Relaxed crystal structures

YSiTe3 (P-31m), relaxed in HSE06+D3:
{"group": "P-31m", "cell": {"a": 7.119, "c": 6.999}, "sites": [["Y", "2c", "1/3", "2/3", 0], ["Si", "2e", 0, 0, 0.1638], ["Te", "6k", 0.3333, 0, 0.2764]]}

LuYTe3 (R3m), relaxed in HSE06+D3:
{"group": "R3m", "cell": {"a": 4.242, "c": 30.399}, "sites": [["Y", "3a", 0, 0, 0.3973], ["Lu", "3a", 0, 0, 0.6016], ["Te", "3a", 0, 0, -0.0015], ["Te", "3a", 0, 0, 0.7837], ["Te", "3a", 0, 0, 0.2171]]}

YAlTe3 (Cmc21), relaxed in HSE06+D3:
{"group": "Cmc2_1", "cell": {"a": 4.196, "b": 21.968, "c": 6.984}, "sites": [["Y", "4a", 0, 0.6626, 0.24], ["Al", "4a", 0, 0.1128, 0.6536], ["Te", "4a", 0, 0.5547, 0.5138], ["Te", "4a", 0, 0.0981, 0.0164], ["Te", "4a", 0, 0.2218, 0.4977]]}

LuAlTe3 (Cmc21), relaxed in HSE06+D3:
{"group": "Cmc2_1", "cell": {"a": 4.168, "b": 21.73, "c": 6.927}, "sites": [["Lu", "4a", 0, 0.6631, 0.24], ["Al", "4a", 0, 0.1146, 0.6523], ["Te", "4a", 0, 0.5554, 0.5109], ["Te", "4a", 0, 0.0997, 0.0181], ["Te", "4a", 0, 0.2238, 0.4897]]}

ScAlTe3 (Cmc21), relaxed in HSE06+D3:
{"group": "Cmc2_1", "cell": {"a": 4.081, "b": 21.264, "c": 6.772}, "sites": [["Sc", "4a", 0, 0.6645, 0.24], ["Al", "4a", 0, 0.1171, 0.6491], ["Te", "4a", 0, 0.556, 0.5009], ["Te", "4a", 0, 0.1024, 0.0232], ["Te", "4a", 0, 0.2272, 0.4759]]}

LuAlTe3 (R3m), relaxed in HSE06+D3:
{"group": "R3m", "cell": {"a": 4.181, "c": 30.18}, "sites": [["Lu", "3a", 0, 0, 0.7187], ["Al", "3a", 0, 0, 0.5293], ["Te", "3a", 0, 0, -0.0021], ["Te", "3a", 0, 0, 0.4455], ["Te", "3a", 0, 0, 0.233]]}

BeHfTe3 (Cmc21), relaxed in HSE06+D3:
{"group": "Cmc2_1", "cell": {"a": 3.889, "b": 20.959, "c": 6.478}, "sites": [["Hf", "4a", 0, 0.6572, 0.24], ["Be", "4a", 0, 0.1175, 0.6008], ["Te", "4a", 0, 0.5538, 0.4968], ["Te", "4a", 0, 0.1092, -0.0302], ["Te", "4a", 0, 0.2267, 0.4666]]}

LuAlTe3 (Pnnm), relaxed in HSE06+D3:
{"group": "Pnnm", "cell": {"a": 21.686, "b": 6.925, "c": 4.172}, "sites": [["Lu", "4g", 0.337, 0.4864, 0], ["Al", "4g", 0.1142, 0.3996, 0], ["Te", "4g", 0.4448, 0.7571, 0], ["Te", "4g", 0.0993, 0.7656, 0], ["Te", "4g", 0.2237, 0.2365, 0]]}

LuAlTe3 (C2/m), relaxed in HSE06+D3:
{"group": "C2/m", "cell": {"a": 18.382, "b": 4.227, "c": 8.262, "beta": 102.54}, "sites": [["Lu", "4i", 0.3403, 0, 0.6823], ["Al", "4i", 0.0874, 0, 0.8058], ["Te", "4i", 0.1797, 0, 0.0857], ["Te", "4i", 0.1702, 0, 0.5814], ["Te", "4i", 0.4954, 0, 0.2508]]}

LuAlTe3 (Pnma), relaxed in HSE06+D3:
{"group": "Pnma", "cell": {"a": 11.24, "b": 4.15, "c": 13.696}, "sites": [["Lu", "4c", 0.1029, 0.25, 0.1213], ["Al", "4c", 0.2789, 0.25, 0.7979], ["Te", "4c", 0.0884, 0.25, 0.9018], ["Te", "4c", 0.0854, 0.25, 0.3409], ["Te", "4c", 0.2105, 0.25, 0.617]]}
